Relaxed structures from a DFT study of these cases:
- the reaction Al(PMe3)* + PMe3(g) → Al(PMe3)2* at a top Al atom (originally bonded to 4 F and 2 O) on amorphous AlOF
- the reaction Al(PMe3)2* + 3 F* → Al vacancy + AlF3(PMe3)2(g) at a top Al atom (originally bonded to 4 F and 2 O) on amorphous AlOF
- the reaction Al* + 3 F* → Al vacancy + AlF3(g) at a top Al atom (originally bonded to 4 F and 2 O) on amorphous AlOF
- the reaction Al* + 3 F* + 2 PMe3(g) → Al vacancy + AlF3(PMe3)2(g) at a top Al atom (originally bonded to 4 F and 2 O) on amorphous AlOF
- the vacancy left by removing a top Al atom (originally bonded to 4 F and 2 O) and 3 F on amorphous AlOF
- a top Al atom (originally bonded to 4 F and 2 O) carrying 1 PMe3 on amorphous AlOF
- a top Al atom (originally bonded to 4 F and 2 O) carrying 2 PMe3 on amorphous AlOF

They can include metastable forms and reference structures, such as a clean host or a free molecule. Learned potentials proposed many of the starting structures, and made any amorphous part.

A slab (Al36C6F36H18O36P2), relaxed in r2SCAN+rVV10 with the first 50 atoms held:
134
Lattice="11.8 0 0 0 11.8 0 0 0 30" pbc="T T F"
F 10.697 7.894 6
F 9.956 0.698 6.312
F 0.081 10.541 6.388
F 7.578 2.884 6.626
F 10.168 3.12 6.922
Al 11.182 9.065 7.038
F 0.736 4.896 7.112
F 4.406 11.67 7.09
F 0.494 1.266 7.216
F 5.581 4.692 7.21
Al 8.903 1.732 7.39
Al 10.992 11.716 7.613
F 3.149 5.864 7.743
O 7.801 0.434 7.751
O 10.007 10.14 7.834
Al 11.315 3.894 7.93
F 7.989 8.231 7.868
F 2.638 10.022 7.952
Al 6.657 3.512 8.078
O 0.449 8.503 8.326
O 5.63 2.116 8.474
Al 1.987 4.706 8.517
Al 3.735 11.307 8.586
O 10.121 1.186 8.706
Al 4.669 5.369 8.722
Al 6.506 0.613 8.793
F 8.25 3.054 8.789
O 0.904 3.211 8.783
F 10.396 4.955 8.819
Al 1.187 1.349 8.881
O 0.516 11.398 8.9
O 2.969 1.115 9.017
O 3.532 3.892 8.958
O 5.281 7.063 9.12
Al 8.951 9.459 9.069
Al 6.886 7.761 9.151
Al 1.305 9.852 9.228
F 1.041 6.029 9.378
O 5.343 11.234 9.398
Al 4.187 2.355 9.492
O 6.14 4.533 9.494
Al 11.675 7.544 9.806
O 9.956 8.141 9.762
O 7.263 9.385 9.835
O 7.86 6.577 10.014
F 2.766 10.49 10.148
Al 9.255 0.782 10.188
F 3.42 5.972 10.242
F 9.342 10.8 10.253
O 7.462 0.971 10.381
F 0.781 1.487 10.629
O 0.808 8.848 10.718
Al 4.54 7.223 10.774
Al 5.989 10.32 10.84
Al 7.069 5.213 11.041
O 4.892 1.962 11.072
Al 9.247 7.03 11.061
O 4.89 8.909 11.079
O 11.012 6.406 11.163
Al 6.662 2.123 11.502
F 2.342 3.358 11.526
O 10.087 1.191 11.609
O 7.294 3.649 11.744
O 5.587 6.13 11.706
F 11.642 3.536 11.971
O 4.749 11.122 12.053
Al 1.04 2.151 12.209
F 7.29 10.348 12.181
F 2.6 1.027 12.251
Al 11.684 5.266 12.261
O 8.311 5.981 12.338
O 9.067 8.297 12.292
Al 0.608 9.393 12.369
Al 3.884 9.604 12.463
Al 4.53 1.016 12.608
O 3.572 7.655 12.636
O 1.538 5.423 12.788
O 10.907 10.23 12.791
Al 10.583 0.221 12.907
O 2.152 10.176 12.877
O 6.326 1.25 13.055
Al 2.872 4.11 13.077
Al 8.978 9.853 13.077
F 0.819 7.876 13.238
O 0.432 0.818 13.262
F 4.084 2.841 13.339
Al 5 6.542 13.284
Al 8.083 7.324 13.498
Al 2.325 6.784 13.599
O 8.999 11.577 13.672
F 1.631 3.02 13.776
O 3.751 5.444 13.835
F 10.827 5.393 13.771
Al 1.944 11.714 13.812
F 4.776 9.412 14.044
O 6.317 7.343 14.069
F 3.645 0.424 14.181
Al 7.443 0.477 14.161
H 6.4 3.908 14.261
O 8.111 8.982 14.392
F 9.821 3.206 14.478
Al 6.392 9.09 14.843
F 6.529 10.944 14.847
F 8.916 6.45 14.862
Al 9.57 4.777 14.995
F 2.195 7.135 15.228
C 6.137 3.863 15.322
F 1.467 11.285 15.348
F 7.725 1.442 15.489
H 5.86 2.833 15.533
H 5.293 4.52 15.527
H 1.382 4.876 15.593
H 11.744 7.474 15.847
P 7.56 4.337 16.352
F 6.031 8.814 16.443
H 6.697 6.608 16.49
H 0.876 3.489 16.573
C 0.976 4.574 16.554
P 11.15 5.337 16.776
C 11.388 7.13 16.817
H 10.434 7.612 17.036
C 7.007 5.847 17.203
H 1.661 4.908 17.335
H 8.296 2.291 17.431
H 0.332 7.408 17.565
C 7.685 3.141 17.721
H 7.807 6.269 17.813
H 6.159 5.615 17.852
H 6.686 2.778 17.968
C 10.702 4.887 18.478
H 8.103 3.639 18.594
H 10.575 3.807 18.557
H 9.774 5.375 18.77
H 11.495 5.204 19.157

A slab (Al36C6F36H18O36P2), relaxed in r2SCAN+rVV10 with the first 50 atoms held:
134
Lattice="11.8 0 0 0 11.8 0 0 0 30" pbc="T T F"
F 10.697 7.894 6
F 9.956 0.698 6.312
F 0.081 10.541 6.388
F 7.578 2.884 6.626
F 10.168 3.12 6.922
Al 11.182 9.065 7.038
F 0.736 4.896 7.112
F 4.406 11.67 7.09
F 0.494 1.266 7.216
F 5.581 4.692 7.21
Al 8.903 1.732 7.39
Al 10.992 11.716 7.613
F 3.149 5.864 7.743
O 7.801 0.434 7.751
O 10.007 10.14 7.834
Al 11.315 3.894 7.93
F 7.989 8.231 7.868
F 2.638 10.022 7.952
Al 6.657 3.512 8.078
O 0.449 8.503 8.326
O 5.63 2.116 8.474
Al 1.987 4.706 8.517
Al 3.735 11.307 8.586
O 10.121 1.186 8.706
Al 4.669 5.369 8.722
Al 6.506 0.613 8.793
F 8.25 3.054 8.789
O 0.904 3.211 8.783
F 10.396 4.955 8.819
Al 1.187 1.349 8.881
O 0.516 11.398 8.9
O 2.969 1.115 9.017
O 3.532 3.892 8.958
O 5.281 7.063 9.12
Al 8.951 9.459 9.069
Al 6.886 7.761 9.151
Al 1.305 9.852 9.228
F 1.041 6.029 9.378
O 5.343 11.234 9.398
Al 4.187 2.355 9.492
O 6.14 4.533 9.494
Al 11.675 7.544 9.806
O 9.956 8.141 9.762
O 7.263 9.385 9.835
O 7.86 6.577 10.014
F 2.766 10.49 10.148
Al 9.255 0.782 10.188
F 3.42 5.972 10.242
F 9.342 10.8 10.253
O 7.462 0.971 10.381
F 0.793 1.5 10.633
O 0.771 8.887 10.72
Al 5.944 10.285 10.792
Al 4.478 7.216 10.863
Al 7.084 5.206 10.955
O 4.909 8.904 11.009
O 4.923 1.968 11.072
Al 9.275 7.024 11.074
O 11.037 6.41 11.166
Al 6.694 2.142 11.499
F 2.376 3.405 11.505
O 10.066 1.194 11.619
O 7.367 3.654 11.646
O 5.604 6.07 11.665
F 11.693 3.572 12.008
O 4.733 11.126 12.002
F 2.636 1.073 12.247
Al 1.092 2.217 12.185
O 8.314 6.003 12.323
O 3.282 7.795 12.278
Al 3.786 9.591 12.298
Al 11.68 5.331 12.37
O 9.259 8.264 12.412
Al 0.689 9.355 12.396
F 6.982 9.939 12.403
Al 4.57 1.007 12.583
Al 10.633 0.234 12.877
O 1.569 5.457 12.854
O 2.149 10.256 12.876
O 11.039 10.25 12.926
Al 2.902 4.189 13.049
O 6.376 1.243 13.069
O 0.454 0.879 13.229
F 4.151 2.939 13.304
F 0.781 7.887 13.31
Al 9.339 9.738 13.345
Al 5.503 6.026 13.375
Al 2.46 6.857 13.514
Al 8.229 7.246 13.565
O 3.858 5.535 13.728
O 9.035 11.524 13.678
F 1.725 3.034 13.771
F 10.748 5.351 13.769
Al 1.978 11.791 13.786
O 6.397 7.455 13.875
F 4.732 9.379 13.903
Al 6.506 9.252 14.012
F 8.422 2.969 14.133
F 6.483 4.776 14.149
F 3.709 0.478 14.16
Al 7.518 0.545 14.209
H 11.079 2.941 14.418
O 8.237 8.925 14.497
F 6.554 10.895 14.735
Al 8.065 4.354 15.013
F 8.476 6.099 14.999
F 2.482 7.312 15.128
H 4.806 2.955 15.344
F 1.527 11.492 15.366
H 10.419 1.701 15.502
C 11.009 2.618 15.452
F 7.678 1.16 15.769
H 11.546 5.715 15.813
H 0.204 2.429 15.855
H 4.72 5.763 16.048
C 5.104 2.846 16.387
P 10.107 3.872 16.387
H 5.549 1.861 16.516
C 11.265 5.225 16.743
P 6.334 4.107 16.802
C 5.386 5.663 16.907
H 6.057 6.523 16.936
H 4.229 2.95 17.031
H 0.357 4.839 17.24
H 10.784 5.958 17.391
H 4.768 5.662 17.806
H 9.283 2.172 17.886
C 9.938 3.037 17.999
H 10.923 2.69 18.317
C 6.722 3.757 18.544
H 7.206 2.787 18.631
H 9.538 3.705 18.759
H 7.377 4.525 18.956
H 5.793 3.743 19.115

A slab (Al36C6F36H18O36P2), relaxed in r2SCAN+rVV10 with the first 50 atoms held:
134
Lattice="11.8 0 0 0 11.8 0 0 0 30" pbc="T T F"
F 10.697 7.894 6
F 9.956 0.698 6.312
F 0.081 10.541 6.388
F 7.578 2.884 6.626
F 10.168 3.12 6.922
Al 11.182 9.065 7.038
F 0.736 4.896 7.112
F 4.406 11.67 7.09
F 0.494 1.266 7.216
F 5.581 4.692 7.21
Al 8.903 1.732 7.39
Al 10.992 11.716 7.613
F 3.149 5.864 7.743
O 7.801 0.434 7.751
O 10.007 10.14 7.834
Al 11.315 3.894 7.93
F 7.989 8.231 7.868
F 2.638 10.022 7.952
Al 6.657 3.512 8.078
O 0.449 8.503 8.326
O 5.63 2.116 8.474
Al 1.987 4.706 8.517
Al 3.735 11.307 8.586
O 10.121 1.186 8.706
Al 4.669 5.369 8.722
Al 6.506 0.613 8.793
F 8.25 3.054 8.789
O 0.904 3.211 8.783
F 10.396 4.955 8.819
Al 1.187 1.349 8.881
O 0.516 11.398 8.9
O 2.969 1.115 9.017
O 3.532 3.892 8.958
O 5.281 7.063 9.12
Al 8.951 9.459 9.069
Al 6.886 7.761 9.151
Al 1.305 9.852 9.228
F 1.041 6.029 9.378
O 5.343 11.234 9.398
Al 4.187 2.355 9.492
O 6.14 4.533 9.494
Al 11.675 7.544 9.806
O 9.956 8.141 9.762
O 7.263 9.385 9.835
O 7.86 6.577 10.014
F 2.766 10.49 10.148
Al 9.255 0.782 10.188
F 3.42 5.972 10.242
F 9.342 10.8 10.253
O 7.462 0.971 10.381
F 0.793 1.5 10.633
O 0.77 8.887 10.72
Al 5.944 10.285 10.792
Al 4.478 7.216 10.863
Al 7.084 5.205 10.955
O 4.909 8.905 11.009
O 4.923 1.969 11.072
Al 9.275 7.024 11.074
O 11.037 6.41 11.167
Al 6.694 2.141 11.5
F 2.376 3.405 11.505
O 10.065 1.194 11.62
O 7.368 3.654 11.646
O 5.604 6.071 11.664
F 11.693 3.571 12.008
O 4.732 11.126 12.002
F 2.636 1.075 12.245
Al 1.094 2.216 12.185
O 8.314 6.003 12.323
O 3.282 7.795 12.278
Al 3.786 9.591 12.297
Al 11.679 5.33 12.37
O 9.258 8.263 12.413
Al 0.688 9.355 12.397
F 6.982 9.938 12.402
Al 4.568 1.008 12.583
Al 10.633 0.233 12.878
O 1.569 5.456 12.854
O 11.038 10.25 12.927
O 2.148 10.256 12.876
Al 2.902 4.188 13.048
O 6.374 1.243 13.069
O 0.455 0.878 13.228
F 4.15 2.937 13.305
F 0.781 7.887 13.31
Al 9.337 9.738 13.346
Al 5.501 6.027 13.374
Al 2.459 6.857 13.513
Al 8.228 7.245 13.566
O 3.857 5.535 13.727
O 9.034 11.525 13.678
F 1.725 3.034 13.77
F 10.748 5.347 13.77
Al 1.976 11.789 13.788
O 6.397 7.454 13.876
F 4.731 9.378 13.903
Al 6.505 9.253 14.012
F 8.405 2.955 14.134
F 6.48 4.773 14.145
F 3.706 0.478 14.16
Al 7.518 0.549 14.211
H 11.072 2.937 14.408
O 8.237 8.924 14.498
F 6.554 10.896 14.733
Al 8.057 4.348 15.01
F 8.473 6.093 14.998
F 2.483 7.313 15.127
C 11.001 2.61 15.44
H 4.796 2.95 15.352
F 1.528 11.49 15.368
H 10.415 1.69 15.487
F 7.676 1.153 15.776
H 0.196 2.423 15.844
H 11.55 5.69 15.822
H 4.712 5.763 16.035
C 5.101 2.842 16.393
P 10.094 3.857 16.379
H 5.553 1.86 16.518
C 11.247 5.209 16.75
P 6.325 4.111 16.803
C 5.372 5.664 16.899
H 6.04 6.525 16.934
H 4.228 2.939 17.043
H 0.327 4.825 17.271
H 10.753 5.95 17.38
H 4.746 5.66 17.793
H 9.252 2.15 17.858
C 9.913 3.008 17.983
H 10.895 2.65 18.299
C 6.712 3.774 18.547
H 7.195 2.804 18.644
H 9.516 3.67 18.749
H 7.367 4.545 18.953
H 5.782 3.766 19.118

A slab (Al36C6F36H18O36P2), relaxed in r2SCAN+rVV10 with the first 50 atoms held:
134
Lattice="11.8 0 0 0 11.8 0 0 0 30" pbc="T T F"
F 10.697 7.894 6
F 9.956 0.698 6.312
F 0.081 10.541 6.388
F 7.578 2.884 6.626
F 10.168 3.12 6.922
Al 11.182 9.065 7.038
F 0.736 4.896 7.112
F 4.406 11.67 7.09
F 0.494 1.266 7.216
F 5.581 4.692 7.21
Al 8.903 1.732 7.39
Al 10.992 11.716 7.613
F 3.149 5.864 7.743
O 7.801 0.434 7.751
O 10.007 10.14 7.834
Al 11.315 3.894 7.93
F 7.989 8.231 7.868
F 2.638 10.022 7.952
Al 6.657 3.512 8.078
O 0.449 8.503 8.326
O 5.63 2.116 8.474
Al 1.987 4.706 8.517
Al 3.735 11.307 8.586
O 10.121 1.186 8.706
Al 4.669 5.369 8.722
Al 6.506 0.613 8.793
F 8.25 3.054 8.789
O 0.904 3.211 8.783
F 10.396 4.955 8.819
Al 1.187 1.349 8.881
O 0.516 11.398 8.9
O 2.969 1.115 9.017
O 3.532 3.892 8.958
O 5.281 7.063 9.12
Al 8.951 9.459 9.069
Al 6.886 7.761 9.151
Al 1.305 9.852 9.228
F 1.041 6.029 9.378
O 5.343 11.234 9.398
Al 4.187 2.355 9.492
O 6.14 4.533 9.494
Al 11.675 7.544 9.806
O 9.956 8.141 9.762
O 7.263 9.385 9.835
O 7.86 6.577 10.014
F 2.766 10.49 10.148
Al 9.255 0.782 10.188
F 3.42 5.972 10.242
F 9.342 10.8 10.253
O 7.462 0.971 10.381
F 0.794 1.497 10.638
O 0.77 8.886 10.719
Al 5.939 10.285 10.793
Al 4.479 7.212 10.875
Al 7.08 5.206 10.953
O 4.906 8.904 11.012
O 4.918 1.97 11.069
Al 9.279 7.021 11.069
O 11.04 6.41 11.158
Al 6.688 2.143 11.493
F 2.375 3.399 11.511
O 10.076 1.193 11.611
O 7.354 3.658 11.664
O 5.609 6.066 11.674
F 11.695 3.576 11.995
O 4.723 11.131 12.001
Al 1.075 2.216 12.194
F 2.616 1.069 12.255
O 8.315 6.002 12.333
O 3.279 7.791 12.279
Al 3.778 9.594 12.296
Al 11.686 5.329 12.356
O 9.253 8.272 12.393
Al 0.687 9.351 12.398
F 6.969 9.947 12.4
Al 4.555 1.016 12.585
Al 10.628 0.244 12.884
O 1.573 5.446 12.869
O 2.141 10.258 12.873
O 11.04 10.256 12.924
O 6.373 1.244 13.056
Al 2.911 4.173 13.052
O 0.437 0.897 13.264
F 4.147 2.908 13.305
F 0.776 7.881 13.306
Al 9.339 9.744 13.327
Al 5.54 5.992 13.391
Al 2.477 6.844 13.518
Al 8.226 7.275 13.553
F 10.687 5.356 13.707
O 3.883 5.512 13.728
O 9.027 11.52 13.658
F 1.719 3.029 13.778
Al 1.967 11.787 13.797
O 6.396 7.455 13.876
F 4.722 9.378 13.901
Al 6.493 9.251 14.009
F 8.731 2.985 14.065
F 3.7 0.469 14.163
Al 7.506 0.516 14.173
F 6.606 4.798 14.163
O 8.232 8.944 14.477
F 6.542 10.893 14.736
Al 8.325 4.407 14.847
F 8.543 6.186 14.987
F 2.477 7.304 15.127
H 0.552 4.211 15.263
F 1.522 11.456 15.369
H 4.679 3.818 15.533
F 7.641 1.213 15.692
H 5.324 2.188 15.771
H 0.178 5.829 15.867
H 11.034 1.985 16.108
C 0.159 4.768 16.109
C 5.164 3.155 16.245
P 10.265 4.218 16.46
H 5.788 6.088 16.682
P 6.746 3.874 16.769
C 10.497 2.474 16.924
H 9.54 1.967 17.036
H 0.781 4.583 16.988
H 4.523 3.026 17.119
C 6.224 5.476 17.474
H 11.091 2.376 17.835
H 9.997 6.203 17.78
H 7.222 1.81 17.866
H 7.073 6.02 17.888
C 9.967 5.137 18.014
C 7.149 2.839 18.215
H 5.473 5.33 18.253
H 9.002 4.915 18.461
H 8.086 3.116 18.691
H 10.753 4.917 18.739
H 6.341 2.921 18.945

A slab (Al36C6F36H18O36P2), relaxed in r2SCAN+rVV10 with the first 50 atoms held:
134
Lattice="11.8 0 0 0 11.8 0 0 0 30" pbc="T T F"
F 10.697 7.894 6
F 9.956 0.698 6.312
F 0.081 10.541 6.388
F 7.578 2.884 6.626
F 10.168 3.12 6.922
Al 11.182 9.065 7.038
F 0.736 4.896 7.112
F 4.406 11.67 7.09
F 0.494 1.266 7.216
F 5.581 4.692 7.21
Al 8.903 1.732 7.39
Al 10.992 11.716 7.613
F 3.149 5.864 7.743
O 7.801 0.434 7.751
O 10.007 10.14 7.834
Al 11.315 3.894 7.93
F 7.989 8.231 7.868
F 2.638 10.022 7.952
Al 6.657 3.512 8.078
O 0.449 8.503 8.326
O 5.63 2.116 8.474
Al 1.987 4.706 8.517
Al 3.735 11.307 8.586
O 10.121 1.186 8.706
Al 4.669 5.369 8.722
Al 6.506 0.613 8.793
F 8.25 3.054 8.789
O 0.904 3.211 8.783
F 10.396 4.955 8.819
Al 1.187 1.349 8.881
O 0.516 11.398 8.9
O 2.969 1.115 9.017
O 3.532 3.892 8.958
O 5.281 7.063 9.12
Al 8.951 9.459 9.069
Al 6.886 7.761 9.151
Al 1.305 9.852 9.228
F 1.041 6.029 9.378
O 5.343 11.234 9.398
Al 4.187 2.355 9.492
O 6.14 4.533 9.494
Al 11.675 7.544 9.806
O 9.956 8.141 9.762
O 7.263 9.385 9.835
O 7.86 6.577 10.014
F 2.766 10.49 10.148
Al 9.255 0.782 10.188
F 3.42 5.972 10.242
F 9.342 10.8 10.253
O 7.462 0.971 10.381
F 0.804 1.561 10.618
O 0.693 8.919 10.711
Al 6.013 10.227 10.815
Al 7.035 5.203 10.865
Al 9.345 6.843 10.947
O 4.798 1.806 11.039
Al 4.548 7.15 10.973
O 4.869 8.897 11.031
O 11.092 6.426 11.138
Al 6.493 2.083 11.525
F 8.75 5.132 11.54
O 10.159 1.171 11.648
O 5.806 6.165 11.81
F 11.292 3.68 11.863
O 6.589 3.777 11.918
Al 11.792 1.979 12.074
F 2.631 0.614 12.164
O 3.265 7.629 12.239
O 7.268 10.193 12.198
O 4.847 10.944 12.34
Al 0.423 9.22 12.424
Al 3.674 9.395 12.365
Al 11.581 5.441 12.544
O 8.847 7.621 12.532
Al 4.36 0.928 12.652
O 10.473 9.969 12.747
F 1.415 2.716 12.906
Al 8.703 9.341 12.919
O 1.991 10.02 12.896
O 6.215 1.234 13.04
O 1.497 5.257 13.01
Al 10.325 11.754 13.019
O 0.199 0.534 13.151
Al 5.763 4.9 13.16
F 0.398 7.743 13.244
F 3.814 2.578 13.254
O 3.966 5.119 13.446
Al 2.749 6.475 13.43
Al 2.627 3.871 13.614
Al 6.155 10.258 13.586
O 10.342 5.471 13.707
Al 1.843 11.652 13.688
F 8.24 2.711 13.838
O 8.89 0.069 13.946
Al 8.877 6.352 13.884
F 4.865 9.097 13.884
O 7.38 5.364 14.056
F 3.558 0.291 14.229
Al 7.49 1.054 14.268
H 10.858 3.126 14.259
F 7.589 9.264 14.333
F 5.822 3.611 14.49
F 2.656 7.148 14.944
F 6.409 11.412 14.867
Al 7.521 3.856 15.099
F 2.303 3.666 15.242
H 10.541 1.699 15.297
C 10.895 2.729 15.274
F 8.936 7.233 15.318
F 1.32 11.365 15.254
H 0.117 2.779 15.654
F 7.261 1.955 15.782
H 11.115 5.714 15.871
H 5.266 6.607 15.894
H 4.232 5.18 16.086
P 9.77 3.769 16.244
C 4.964 5.816 16.583
C 10.773 5.189 16.761
P 6.406 4.842 17.081
H 11.629 4.818 17.328
H 10.191 5.881 17.365
H 7.824 6.749 17.398
H 4.496 6.279 17.454
H 9.013 1.9 17.595
H 5.035 2.982 17.711
C 9.596 2.8 17.785
H 10.587 2.516 18.145
C 7.385 6.009 18.072
C 5.733 3.624 18.25
H 9.097 3.386 18.557
H 8.189 5.495 18.599
H 6.531 3 18.652
H 6.748 6.509 18.803
H 5.206 4.119 19.068

A slab (Al36C6F36H18O36P2), relaxed in r2SCAN+rVV10 with the first 50 atoms held:
134
Lattice="11.8 0 0 0 11.8 0 0 0 30" pbc="T T F"
F 10.697 7.894 6
F 9.956 0.698 6.312
F 0.081 10.541 6.388
F 7.578 2.884 6.626
F 10.168 3.12 6.922
Al 11.182 9.065 7.038
F 0.736 4.896 7.112
F 4.406 11.67 7.09
F 0.494 1.266 7.216
F 5.581 4.692 7.21
Al 8.903 1.732 7.39
Al 10.992 11.716 7.613
F 3.149 5.864 7.743
O 7.801 0.434 7.751
O 10.007 10.14 7.834
Al 11.315 3.894 7.93
F 7.989 8.231 7.868
F 2.638 10.022 7.952
Al 6.657 3.512 8.078
O 0.449 8.503 8.326
O 5.63 2.116 8.474
Al 1.987 4.706 8.517
Al 3.735 11.307 8.586
O 10.121 1.186 8.706
Al 4.669 5.369 8.722
Al 6.506 0.613 8.793
F 8.25 3.054 8.789
O 0.904 3.211 8.783
F 10.396 4.955 8.819
Al 1.187 1.349 8.881
O 0.516 11.398 8.9
O 2.969 1.115 9.017
O 3.532 3.892 8.958
O 5.281 7.063 9.12
Al 8.951 9.459 9.069
Al 6.886 7.761 9.151
Al 1.305 9.852 9.228
F 1.041 6.029 9.378
O 5.343 11.234 9.398
Al 4.187 2.355 9.492
O 6.14 4.533 9.494
Al 11.675 7.544 9.806
O 9.956 8.141 9.762
O 7.263 9.385 9.835
O 7.86 6.577 10.014
F 2.766 10.49 10.148
Al 9.255 0.782 10.188
F 3.42 5.972 10.242
F 9.342 10.8 10.253
O 7.462 0.971 10.381
F 0.666 1.527 10.573
O 0.769 8.873 10.677
Al 6.024 10.236 10.846
Al 7.054 5.212 10.87
Al 4.522 7.16 10.944
Al 9.333 6.887 10.965
O 4.813 1.846 11.055
O 4.876 8.895 11.061
O 11.097 6.49 11.199
Al 6.505 2.104 11.543
O 10.15 1.262 11.639
F 8.77 5.176 11.559
O 5.74 6.134 11.73
Al 0.017 2.193 12.037
O 6.657 3.788 12.011
F 2.63 0.695 12.155
O 3.176 7.654 12.167
Al 3.508 9.471 12.201
F 1.656 2.981 12.278
F 11.163 3.783 12.277
Al 0.44 9.247 12.345
O 4.792 10.948 12.263
O 8.837 7.879 12.356
O 7.178 10.124 12.356
Al 4.367 0.93 12.649
O 10.688 10.105 12.581
Al 11.552 5.851 12.805
O 1.902 10.141 12.778
Al 10.475 0.04 12.925
Al 8.859 9.599 12.93
O 6.26 1.201 13.037
O 0.24 0.843 13.216
Al 5.798 5.001 13.158
O 1.453 5.385 13.158
F 0.416 7.775 13.229
F 3.898 2.593 13.328
Al 2.791 6.529 13.44
Al 2.608 3.898 13.489
O 3.967 5.129 13.451
Al 5.859 9.839 13.536
O 8.914 11.503 13.662
Al 1.819 11.73 13.659
O 7.288 5.867 13.856
O 10.234 6.023 13.898
F 4.224 9.281 13.894
Al 8.772 6.98 13.952
Al 7.402 0.478 14.14
H 9.792 3.188 14.122
F 3.525 0.299 14.222
F 6.516 8.447 14.254
F 9.046 8.802 14.523
F 6.063 4.07 14.802
F 6.336 11.015 14.783
F 2.001 3.378 14.964
F 2.791 7.154 14.988
C 10.14 2.929 15.122
H 11.204 3.168 15.201
F 1.223 11.266 15.157
H 9.979 1.873 15.329
F 7.671 1.478 15.444
Al 7.323 5.227 15.487
F 8.388 6.695 15.805
H 10.783 5.702 16.141
H 4.693 7.809 16.1
P 9.218 3.916 16.343
H 3.641 5.264 16.272
H 6.199 8.29 16.907
C 10.452 5.085 16.977
C 5.295 7.689 17.002
H 4.38 3.95 17.196
C 4.189 5.023 17.183
P 5.741 5.947 17.178
H 11.293 4.522 17.386
H 8.113 2.122 17.535
H 10.019 5.725 17.745
C 8.907 2.826 17.767
H 4.709 8.01 17.865
H 9.82 2.277 18.002
H 3.579 5.306 18.043
H 8.636 3.435 18.631
C 6.425 5.793 18.857
H 7.368 6.338 18.919
H 6.605 4.743 19.09
H 5.727 6.204 19.587
